Relaxed structures: amorphous Er0.6Sr0.4O1.3 on GaN

The learned potential PET-MAD made the insulator by melting and quenching. DFT then relaxed each cell, the stacks only partly.

A cell of the glass alone (Er26O56Sr17), relaxed in r2SCAN:
99
Lattice="12.1008 0.0951 0.0138 0.0951 11.9975 -0.1884 0.0138 -0.1884 11.9555" pbc="T T T"
O 2.532 2.071 -0.011
O 5.138 11.295 0.009
Er 0.798 10.26 0.072
Er 3.508 4.05 0.373
Sr 10.131 5.721 0.357
O 11.008 11.266 0.6
O 7.656 1.235 0.745
Er 7.558 3.568 0.652
Er 5.712 6.51 0.652
O 5.51 4.171 0.871
O 7.794 5.788 0.885
O 3.484 6.146 0.958
O 2.406 11.467 1.01
O 5.739 8.632 1.206
Er 3.943 9.86 1.277
O 0.261 5.712 1.414
O 0.087 8.676 1.433
Sr 9.852 1.335 1.547
Sr 7.243 10.751 1.476
O 9.001 9.02 1.716
O 0.215 1.998 2.052
Er 2.245 1.389 2.211
Er 10.646 10.166 2.534
O 3.436 3.231 2.6
O 7.649 3.276 2.793
Sr 8.012 7.238 3.04
Er 11.733 7.256 2.991
Er 5.538 3.907 3.09
O 9.642 11.93 3.197
Sr 0.526 4.16 3.296
O 10.208 5.633 3.4
O 5.628 5.969 3.358
Sr 3.297 6.8 3.388
O 3.486 9.274 3.377
O 6.011 11.429 3.49
O 12.061 10.49 4.077
Er 9.094 3.867 4.247
O 2.163 0.832 4.287
Sr 11.762 0.93 4.428
O 1.034 6.578 4.445
O 10.235 8.125 4.425
Er 5.193 9.805 4.473
O 11.139 3.359 4.899
O 6.528 8.158 4.927
Sr 7.885 0.177 4.977
Sr 4.339 1.403 5.142
Sr 2.006 10.581 5.137
O 5.694 3.689 5.207
O 8.221 5.303 5.625
O 8.682 2.258 5.703
Er 5.769 5.984 5.688
Er 10.182 6.422 5.746
O 3.69 6.431 5.867
Sr 10.84 9.869 6.027
O 4.331 11.078 5.954
O 8.533 10.531 6.417
Er 1.694 6.986 6.609
O 11.801 0.262 6.817
Er 7.109 3.194 6.809
Er 7.444 8.608 6.764
Sr 10.694 2.584 7.087
O 11.81 6.406 7.225
O 1.1 9.042 7.227
O 5.582 1.644 7.32
O 9.314 7.662 7.344
O 6.174 7.108 7.622
Er 5.107 11.578 7.881
O 5.852 4.524 8.009
O 6.519 10.018 8.191
O 8.832 3.724 8.292
Er 8.483 10.822 8.61
Er 11.906 11.662 8.639
O 2.645 7.09 8.694
Er 11.08 7.817 8.75
O 10.498 10.047 8.754
Er 4.559 6.06 8.895
Sr 7.934 5.937 9
O 7.868 0.744 9.202
Er 2.155 9.088 9.218
O 3.787 10.467 9.167
Er 5.207 2.892 9.313
O 10.958 1.478 9.473
O 4.764 0.887 9.919
Er 9.004 2.413 9.893
O 3.838 4.298 10.154
O 1.26 11.446 10.222
O 9.932 6.905 10.263
O 0.311 8.602 10.342
Sr 5.677 9.126 10.366
O 5.803 6.707 10.492
O 6.909 2.794 10.589
O 7.805 10.412 10.722
Er 6.635 0.407 11.049
Er 3.25 -0.103 11.095
Sr 9.781 9.126 11.412
Sr 0.2 1.814 11.491
O 2.854 8.994 11.504
O 9.744 3.179 11.829
Sr 1.553 6.859 11.798

A cell of the glass alone (Er26O56Sr17), relaxed in r2SCAN:
99
Lattice="11.7134 -0.444 -0.4506 -0.444 11.7964 -0.2328 -0.4506 -0.2328 11.7817" pbc="T T T"
O 9.337 4.545 -0.464
Er 2.08 6.923 -0.191
Er 4.358 1.692 0.027
Er 1.471 11.136 -0.049
O 1.96 9.021 0.149
O 3.093 3.475 0.218
Sr 5.11 4.843 0.364
Sr 8.214 6.46 0.468
O 9.935 8.124 0.478
O 0.006 2.736 0.829
O 0.361 5.858 0.776
O -0.434 11.557 0.848
Er 10.57 4.002 1.136
O 8.303 10.802 1.223
O 3.672 0.093 1.381
O 3.501 6.317 1.351
O 5.493 2.538 1.716
O 4.968 8.855 1.686
Er 10.07 9.839 1.848
O 6.61 5.842 2.236
Sr 2.233 4.513 2.441
Sr 2.872 9.718 2.525
O 9.488 5.296 2.642
Er 0.174 1.514 2.651
Sr -0.298 7.465 2.699
Sr 6.483 10.385 2.663
O 10.432 2.55 2.853
Er 4.87 7.073 2.893
Er 4.152 1.471 3.117
O 0.566 9.681 3.233
Sr 7.223 3.503 3.308
O 2.133 2.1 3.404
O 11.087 -0.36 3.617
O 9.674 8.454 3.704
O 0.653 5.626 3.949
Er 8.175 6.716 3.853
O 6.671 8.319 4.033
O 4.031 11.473 4.021
O 3.697 5.365 4.207
O 3.376 8.117 4.388
Er 10.684 4.141 4.499
O 5.352 2.478 4.762
O 7.765 -0.02 4.857
Er 9.852 0.836 4.985
O 8.739 2.887 5.242
O 6.626 5.703 5.244
Er -0.307 10.055 5.159
Er 2.103 6.521 5.351
O 9.38 5.92 5.507
Er 4.849 4.431 5.723
Er 5.848 0.493 5.759
O -0.181 2.668 5.846
Sr 7.793 9.703 5.774
Sr 2.054 1.772 5.941
Sr 5.258 7.848 5.925
Sr 2.956 10.148 5.901
O 9.871 10.638 5.889
O 0.978 8.331 6.229
O 5.481 10.252 6.53
O 0.902 11.27 6.728
O 0.507 5.2 6.815
Sr 10.997 6.66 6.997
O 3.451 3.412 7.071
Er 7.912 5.65 7.092
O 3.731 6.304 7.066
O 4.011 0.612 7.246
Er 8.149 2.554 7.24
O 9.803 1.205 7.465
O 6.407 4.121 7.563
O 6.618 1.183 7.769
O 6.653 7.34 7.754
Er 10.644 11.195 7.754
Er -0.43 3.286 7.901
O 9.463 4.132 7.984
Er 4.935 2.557 8.373
Er 5.223 11.163 8.513
Sr 2.26 4.907 8.553
Sr 1.857 8.44 8.686
O 0.793 1.67 8.757
Er 2.499 0.093 8.862
O 9.14 6.791 8.916
O 3.391 10.115 8.853
Er 5.072 6.083 8.972
O 9.17 9.97 9.006
Er 7.577 8.329 9.351
O 0.471 10.463 9.536
O 0.243 4.205 9.798
O 4.569 4.181 9.766
Er 10.283 5.068 9.847
O 0.244 6.997 9.821
O 4.683 1.003 9.9
O 3.263 6.831 10.018
O 6.378 10.085 9.971
Sr 10.674 8.421 10.249
O 6.226 7.058 10.541
O 2.091 0.8 10.902
Er 0.897 2.582 10.991
Sr 8.754 -0.429 11.143
Sr 4.491 8.793 11.139

A cell of the glass alone (Er26O56Sr17), relaxed in r2SCAN:
99
Lattice="11.6254 -0.179 -0.1369 -0.179 11.6951 -0.0771 -0.1369 -0.0771 11.9681" pbc="T T T"
O 6.194 4.712 0.205
O 1.979 0.556 0.412
Sr 6.007 2.001 0.447
O 8.37 2.591 0.441
Sr 0.12 10.185 0.623
O -0.025 3.187 0.749
Sr 2.112 7.424 0.686
Er 3.302 10.796 0.667
O 4.548 7.008 0.921
Er 4.172 4.81 1.097
O 7.579 7.495 1.083
Er 2.023 2.496 1.278
O 10.339 0.091 1.41
O 9.542 5.262 1.449
O 10.727 8.109 1.743
O 4.069 2.842 2.094
O 2.047 5.107 2.115
O 1.921 9.411 2.116
Er 11.248 4.389 2.418
Sr 7.877 11.191 2.394
O 6.769 1.509 2.665
Sr 7.634 3.828 2.7
O 3.998 11.335 2.664
Er 5.881 7.316 2.789
Er 8.929 7.716 2.934
Er 10.937 1.137 3.166
O 4.987 5.239 3.242
O 1.264 2.556 3.346
O 7.225 9.052 3.269
O 9.89 3.027 3.399
Er 4.968 1.322 3.759
O 7.673 6.178 3.826
Sr 0.515 7.947 3.848
Er 3.128 4.318 3.948
Er 2.455 10.485 3.895
O 0.515 11.582 4.306
O 9.493 0.088 4.365
O 11.314 5.611 4.419
O 9.987 8.677 4.698
O 5.254 7.549 4.82
O 3.749 2.621 5.151
O 2.324 8.829 5.233
O 7.011 3.638 5.339
Sr 9.399 4.419 5.337
O 5.988 0.292 5.377
Er 1.763 1.66 5.364
Er 6.273 5.633 5.391
Sr 6.403 9.649 5.55
O 3.212 0.038 5.649
Sr 8.009 1.431 5.689
O 2.639 5.56 5.659
Er 10.604 10.849 5.755
O 0.307 3.23 5.971
Er 3.652 7.442 6.328
Er 0.734 5.218 6.49
Er 9.618 7.784 6.571
O 7.991 6.128 6.916
O 0.794 0.608 7.083
Er 4.63 0.968 7.051
Sr 1.904 10.263 7.183
O 11.1 9.21 7.307
O 9.703 0.398 7.374
O 9.409 3.237 7.439
O 5.161 5.912 7.442
O 5.04 8.777 7.404
O 8.084 8.944 7.531
O 10.822 6.216 7.607
Er 11.34 2.125 7.712
Sr 6.146 3.664 7.928
O 6.688 1.188 8.012
O 2.235 7.6 8.091
Er 6.592 7.505 8.273
O 4.06 2.672 8.4
O 3.722 11.312 8.481
O 0.948 4.058 8.556
Er 9.095 5.072 8.631
Er 8.582 1.651 8.901
Sr 3.132 4.875 9.015
Sr 9.651 10.191 9.006
Er 0.414 7.527 9.249
Sr 3.672 9.011 9.477
O 7.827 3.527 9.643
Sr 6.091 10.984 9.607
O 10.796 2.053 9.877
O 7.64 6.277 10
Sr 3.004 1.264 10.087
O 5.879 8.499 10.137
O 10.855 8.642 10.385
O 8.555 0.152 10.463
O 10.158 5.089 10.491
O 1.332 6.155 10.611
Er 0.381 4.167 10.728
O 2.238 9.313 11.287
O 4.786 0.039 11.432
O 2.683 3.56 11.463
Er 6.155 6.924 11.537
Er 8.225 4.424 11.581
Sr 9.617 7.144 11.742
Er 9.901 1.423 11.806

A cell of the glass alone (Er26O56Sr17), relaxed in r2SCAN:
99
Lattice="11.8076 -0.2091 -0.5021 -0.2091 11.9297 -0.1452 -0.5021 -0.1452 11.7142" pbc="T T T"
O 6.903 9.396 -0.357
Sr 2.263 7.255 -0.184
O 4.445 11.503 -0.154
O 0.801 2.628 0.353
Er 0.298 10.49 0.576
O 0.445 5.979 0.689
Er 5.655 1.717 0.893
O 4.685 3.549 0.907
Sr 2.328 4.307 1.017
Er 9.154 1.852 1.101
Sr 8.297 5.066 1.098
O 9.514 7.493 1.087
Sr 8.704 10.471 1.217
Er 6.004 7.92 1.346
O 4.104 6.551 1.359
O 7.352 2.838 1.673
Er 3.709 10.947 1.707
Er 11.51 6.742 1.91
O 10.921 11.155 2.021
O 1.223 8.552 2.119
O 1.709 11.422 2.097
O 4.513 9.107 2.472
O 7.401 8.959 2.588
O 8.376 0.43 2.691
Sr 1.039 1.758 2.689
O 6.759 6.272 2.675
O 4.984 0.59 2.756
O 10.454 2.341 2.799
Er 5.033 4.715 2.783
O 9.867 5.516 2.86
Er 8.799 7.459 3.249
Er 3.012 7.664 3.15
O 3.215 3.251 3.298
O 10.847 8.394 3.692
Er 0.607 10.096 3.713
O 0.946 5.766 3.849
Sr 6.371 10.759 3.905
Er 10.128 0.271 3.972
Er 11.052 4.105 4
Sr 7.873 2.554 4.078
O 3.984 6.036 4.204
O 5.816 3.574 4.375
Er 4.451 1.753 4.637
O 2.262 8.926 4.813
Er 2.5 4.516 5.004
O 8.552 10.869 5.007
O 0.888 2.996 5.073
Sr 5.99 7.115 5.094
O 8.432 7.842 5.406
O -0.283 11.209 5.372
O 6.368 0.949 5.497
Er 10.06 9.457 5.639
O 9.688 1.524 5.696
O 9.733 4.501 5.662
O 5.445 9.298 5.836
O 3.389 0.147 5.856
Er 1.153 7.692 6.329
O 3.67 3.059 6.444
Er 3.552 10.086 6.467
Sr 1.25 1.149 6.581
Er 8.055 0.395 6.711
O 2 5.842 6.701
O 10.97 7.587 6.691
Sr 5.999 3.848 6.755
Er 9.23 6.276 6.765
O 6.925 6.078 7.131
Er 9.883 2.997 7.311
Sr 7.203 9.093 7.51
O 7.751 2.381 7.554
O 1.904 9.18 7.646
O 9.531 10.158 7.657
Sr 4.4 1.266 8.188
Sr 2.126 4.162 8.325
O 9.302 4.802 8.487
O 4.385 10.767 8.483
O 7.219 11.498 8.547
O 0.015 3.295 8.718
O 2.098 1.162 8.917
Sr 10.974 8.619 8.854
O 8.592 7.484 8.954
O 9.857 1.453 9.098
O 6.067 3.863 9.219
Er 7.424 5.519 9.153
Er 9.261 11.344 9.534
Sr 2.199 10.725 9.617
Er 7.566 2.104 9.714
Er 0.315 1.628 10.106
Er 5.705 11.078 10.207
Sr 10.734 4.139 10.374
O 5.678 1.32 10.476
O 2.339 5.048 10.466
O -0.311 11.54 10.488
Sr 4.623 4.877 10.883
O 9.63 9.603 10.922
Er 8.134 8.011 10.982
O 0.983 9.188 10.976
O 6.653 6.335 11.119
O 8.62 3.298 11.215
O 8.134 0.231 11.308

A cell of the glass alone (Er26O56Sr17), relaxed in r2SCAN:
99
Lattice="11.9063 -0.0384 0.1139 -0.0384 11.5118 0.5494 0.1139 0.5494 11.9119" pbc="T T T"
O 5.628 4.275 0.745
O 0.738 0.509 0.843
Sr 1.33 2.915 0.781
O 10.241 10.528 0.77
O 8.334 1.397 0.994
O 2.421 5.043 1.14
O 10.78 3.195 1.158
Sr 8.028 3.835 1.303
O 4.325 11.159 1.348
Er 6.357 0.671 1.408
Er 10.394 1.02 1.412
O 3.36 1.951 1.561
O 0.194 6.724 1.655
Sr 8.711 8.592 2.064
Sr 4.997 8.894 2.137
O 4.24 6.514 2.232
Er 4.377 3.642 2.334
Er 2.393 11.266 2.47
Er 2.15 6.973 2.614
O 2.485 9.11 2.744
O 7.069 10.351 2.765
O 6.03 2.122 2.943
Sr 11.074 4.962 3.18
O 8.713 4.662 3.369
O 6.965 7.455 3.356
O 10.248 0.952 3.541
O 2.141 0.188 3.977
Sr 4.427 0.919 4.438
Sr 8.282 2.581 4.484
O 4.163 3.849 4.537
Sr 4.98 6.407 4.552
O 9.199 8.713 4.598
O 2.461 6.715 4.706
Er 6.879 9.206 4.745
Er 8.2 6.18 4.834
Sr 0.269 1.525 4.945
O 0.61 3.923 4.856
O 4.794 9.867 5.027
Er 9.535 10.705 5.119
Sr 2.326 9.315 5.305
O 10.277 5.975 5.438
Er 2.431 4.757 5.72
O 7.188 4.339 5.894
O 6.767 7.498 5.975
O 7.729 10.752 6.249
O 10.012 2.793 6.304
Er 5.136 3.596 6.597
Er 11.299 4.596 6.653
O 5.129 1.326 6.829
O 4.224 5.587 6.882
O 10.569 10.623 6.894
Sr 10.19 7.863 6.955
O 3.031 3.087 7.232
O 0.636 8.494 7.234
O 0.681 1.087 7.361
Sr 5.236 10.256 7.427
O 1.284 5.23 7.538
Er 8.404 3.871 7.747
O 2.7 10.507 7.745
Er 2.864 1.063 7.915
Sr 6.136 6.553 7.947
O 8.653 5.953 8.05
Sr 2.54 7.282 8.115
Er 0.452 10.379 8.187
Er 10.658 1.749 8.256
Er 8.725 10.677 8.313
O 8.438 1.537 8.353
O 6.344 3.58 8.469
O 10.577 3.882 8.613
Er 6.222 1.314 8.799
O 4.983 8.495 8.866
O 8.837 8.65 8.983
Er 2.242 3.95 9.176
O 4.302 0.477 9.444
O 6.95 10.796 9.594
O 10.462 11.149 9.624
O 2.011 1.858 9.958
Er 8.717 6.631 10.124
O 0.939 10.124 10.343
O 4.011 3.889 10.412
O 6.406 6.472 10.395
Sr 3.337 9.65 10.408
Er 6.57 8.779 10.455
O 10.759 1.972 10.569
Er 6.209 4.232 10.591
O 2.673 7.225 10.617
O 8.458 4.499 10.746
O 0.891 4.583 10.701
Sr 8.675 0.7 10.792
Er 10.659 4.15 10.77
O 10.773 6.517 10.837
O 6.2 1.968 11.012
Sr 10.541 9.083 11.039
Er 3.989 1.757 11.176
Er 0.236 11.943 11.299
Er 0.948 6.517 11.63
O 8.328 8.342 11.715
O 5.007 8.685 11.845
Er 4.408 6.59 11.985

A cell of the glass alone (Er26O56Sr17), relaxed in r2SCAN:
99
Lattice="11.8246 0.0299 0.1171 0.0299 11.6961 -0.2125 0.1171 -0.2125 11.8153" pbc="T T T"
O 4.113 5.061 0.097
Er 1.041 9.601 0.096
O 5.642 2.497 0.193
Er 9.674 8.41 0.172
O 1.095 11.673 0.23
Er 7.042 10.32 0.644
Er 10.371 11.632 0.552
Sr 3.695 0.223 0.835
O 11.827 3.968 0.932
O 2.656 2.506 0.965
O 10.805 6.867 1.159
O 8.298 0.299 1.285
Sr 7.809 2.619 1.259
O 1.922 7.893 1.336
Sr 1.858 5.183 1.622
O 7.904 8.64 1.693
O 11.127 9.766 1.713
O 9.187 4.482 1.765
O 11.131 1.524 1.947
Sr 4.607 3.438 2.181
O 5.856 10.724 2.366
O 2.759 10.87 2.513
O 4.87 7.585 2.738
Er 10.671 3.427 2.888
Sr 8.354 6.383 2.917
Er 11.711 7.76 2.901
Er 3.156 8.871 2.961
O 6.387 4.768 3.067
Sr 0.554 -0.049 3.264
O 5.898 1.905 3.488
O 0.396 5.67 3.612
Er 6.415 9.021 3.619
Sr 7.893 0.255 3.719
O 9.011 2.344 3.736
O 3.167 4.901 3.83
Er 5.056 6.041 4.155
O 10.181 7.468 4.321
O 1.584 8.256 4.275
Sr 4.306 0.25 4.356
Er 7.204 3.314 4.487
O 4.525 9.647 4.612
O 8.707 4.95 4.94
O 6.743 7.229 4.91
O 11.248 3.426 5.049
Er 1.949 6.325 5.114
O 7.566 10.19 5.082
Sr 1.778 3.163 5.178
O 10.84 0.007 5.365
Er 10.678 5.649 5.497
O 2.129 0.849 5.566
O 7.722 1.496 5.995
Er 9.923 1.996 5.968
O 3.886 6.827 6.017
Sr 9.742 9.155 5.986
O 6.176 4.239 6.233
Er 7.542 5.983 6.411
Er 4.103 8.924 6.473
Er 0.545 11.557 6.548
O 0.635 5.856 6.73
Er 7.19 11.186 6.966
O 2.681 3.746 7.227
O 9.487 6.662 7.152
O 2.66 10.098 7.561
O 5.565 0.83 7.732
O 11.284 1.538 7.706
Er 6.896 2.657 7.681
O 8.942 3.584 7.697
O 11.396 9.971 7.699
Sr 4.464 5.226 7.862
O 5.562 9.518 7.882
Sr 3.292 1.569 7.987
O 8.528 9.837 7.978
Er 1.256 4.571 8.635
O 6.978 5.993 8.644
Sr 1.079 8.329 8.592
O 8.326 0.946 8.771
Er 9.233 5.457 8.901
O 5.382 3.302 9.247
Er 9.948 2.339 9.341
O 2.497 6.153 9.312
Sr 7.251 8.461 9.341
Er 4.045 10.347 9.338
Er 10.045 10.635 9.256
O 11.042 4.473 9.646
O 1.88 2.884 9.987
O 3.88 0.662 10.241
Sr 6.39 0.813 10.262
O 2.713 9.113 10.429
O 11.369 9.189 10.626
O 10.73 0.789 10.723
O 8.696 3.534 10.78
O 9.017 6.56 10.796
O 5.688 10.092 10.848
Er 3.873 2.946 10.903
Sr 6.617 4.715 10.885
O 8.775 9.855 10.918
Sr 3.6 7.049 11.281
Er 0.88 1.877 11.757
Er 10.337 4.874 11.822
